Relaxed crystal structures

Ag3VO4 (R3c), relaxed in r2SCAN:
{"group": "R3c", "cell": {"a": 8.739, "c": 10.387}, "sites": [["Ag", "18b", 0.0272, 0.2684, 0], ["V", "6a", 0, 0, 0.237], ["O", "6a", 0, 0, 0.4003], ["O", "18b", 0.2079, 0.45, 0.8489]]}

KAg2VO4 (I-42m), relaxed in r2SCAN:
{"group": "I-42m", "cell": {"a": 5.867, "c": 7.058}, "sites": [["V", "2a", 0, 0, 0], ["K", "2b", 0, 0, 0.5], ["Ag", "4d", 0, 0.5, 0.25], ["O", "8i", 0.1701, 0.1701, 0.1409]]}

RbAg2VO4 (I-42m), relaxed in r2SCAN:
{"group": "I-42m", "cell": {"a": 5.852, "c": 7.391}, "sites": [["V", "2a", 0, 0, 0], ["Rb", "2b", 0, 0, 0.5], ["Ag", "4d", 0, 0.5, 0.25], ["O", "8i", 0.1698, 0.1698, 0.1356]]}

CsAg2VO4 (I-42m), relaxed in r2SCAN:
{"group": "I-42m", "cell": {"a": 5.886, "c": 7.71}, "sites": [["V", "2a", 0, 0, 0], ["Cs", "2b", 0, 0, 0.5], ["Ag", "4d", 0, 0.5, 0.25], ["O", "8i", 0.1671, 0.1671, 0.1324]]}
